Relaxed point defects in Ga7AlP8 (F-43m)

Each is one defect in a periodic cell, named by the atoms that it adds and removes. Nearby atoms may have rearranged, and its site needn't be the most stable one. Unless it was free, the lattice is the bulk crystal's, which may come from another functional.

One Al vacancy (Al3Ga28P32, net moment 1.5 μB), relaxed in r2SCAN:
63
Lattice="0 10.912 0 -10.912 0 0 -10.912 10.912 10.912" pbc="T T T"
Al -5.456 0 0
Ga 0 0 0
Ga -8.179 2.733 0.002
Ga -5.456 5.456 0
Al 0 5.456 0
Ga -2.733 8.179 0.002
P -6.82 1.374 1.374
P -1.365 1.365 1.365
P -9.538 4.092 1.374
P -4.094 4.094 1.373
P -6.818 6.818 1.373
P -1.374 6.82 1.374
P -9.547 9.547 1.365
P -4.092 9.538 1.374
Ga -10.91 2.733 2.733
Ga -10.914 8.179 2.733
Ga -8.179 10.914 2.733
Ga -2.733 10.91 2.733
Ga -5.476 2.773 2.773
Ga -8.139 5.436 2.773
Ga -2.773 5.476 2.773
Ga -5.436 8.139 2.773
P -12.285 4.094 4.094
P -9.539 6.818 4.094
P -12.286 9.538 4.092
P -6.818 9.539 4.094
P -9.538 12.286 4.092
P -4.094 12.285 4.094
P -6.737 4.175 4.175
P -4.175 6.737 4.175
Ga -13.685 8.139 5.436
Ga -8.139 13.685 5.436
Ga -10.912 5.456 5.456
Ga -8.139 8.139 5.476
Al -10.912 10.912 5.456
Ga -5.456 10.912 5.456
Ga -13.685 13.685 5.476
P -6.737 6.737 6.737
P -15.087 15.087 6.737
P -12.285 6.818 6.818
P -15.006 9.539 6.818
P -9.538 9.538 6.82
P -12.286 12.286 6.82
P -6.818 12.285 6.818
P -9.539 15.006 6.818
Ga -16.388 8.139 8.139
Ga -16.348 13.685 8.139
Ga -13.685 16.348 8.139
Ga -8.139 16.388 8.139
Ga -10.91 8.179 8.179
Ga -13.645 10.914 8.179
Ga -8.179 10.91 8.179
Ga -10.914 13.645 8.179
P -17.732 9.538 9.538
P -12.277 9.547 9.547
P -15.004 12.286 9.538
P -9.547 12.277 9.547
P -17.73 15.006 9.539
P -12.286 15.004 9.538
P -15.006 17.73 9.539
P -9.538 17.732 9.538
Ga -13.645 13.645 10.91
Ga -19.091 19.091 10.91
